Cu2HfVO4 (P4/mmm)

Cu2HfVO4 was derived from Li2HfVO4 (P4/mmm; itself a randomly generated crystal) by replacing Li by Cu.

Method
The geometry is from PBEsol (VASP, 520 eV cutoff) under symmetry constraints. Single-point runs followed with LAK (VASP). Values from the machine-learned potential PET-OMat-S follow a separate relaxation.

Computing times, on virtual CPUs of a shared server
Method | k-points | Work | Runs | Total CPU time
PBEsol (VASP) | 9×9×10 | 4 cells of 8 atoms, relaxed | 26 | 2.4 h
LAK (VASP) | 9×9×10 | 4 cells of 8 atoms, fixed geometry | 12 | 5.8 h
PET-OMat-S | n/a | 4 cells of 8 atoms, relaxed, some with phonons and elastic constants | 38 | under 20 s
This crystal was computed as one of a series. A total includes any relaxation, mostly from another method's geometry, and further runs for band edges, spin states, other properties or references, whose cells and meshes can differ.

A machine-learned potential finds that this structure, once disturbed, distorts and gains at least 102 meV per atom. PBEsol often misses the gap of magnetic compounds like this one. The density of states is a broadened average over interpolated bands, and can be 20% or more from the value at the Fermi level itself. Bulk Cu2HfVO4 was computed with parallel spins. At its relaxed geometry under PBEsol, one antiparallel start ends about 65 meV per magnetic atom higher, and no other order was tried.

Structure
The crystal is tetragonal (P4/mmm). Its primitive cell in fractional coordinates:
a, b, c = 4.325, 4.325, 4.282 Å; α, β, γ = 90°, 90°, 90°
Cu 0 0.5 0
Cu 0.5 0 0
O 0.5 0 0.5
O 0.5 0.5 0
O 0 0.5 0.5
O 0 0 0
V 0.5 0.5 0.5
Hf 0 0 0.5

Properties
Property | Method and value
Formation energy (eV/atom) | PBEsol gives −1.574
Spin moment per atom (μB) | PBEsol gives 0.29, LAK gives 0.35
Volume per atom (Å³) | PBEsol gives 10.01, PET-OMat-S gives 10.62
Bulk modulus (GPa) | PET-OMat-S gives 188
Density of states at E_F (states/eV per atom) | PBEsol gives 0.35, LAK gives 0.25

It has no band gap in PBEsol, and the states at the Fermi level are mainly V d and Cu d.

Stability
At 0 K, PET-OMat-S finds it unstable, with imaginary vibration at the zone centre (down to 84i cm⁻¹).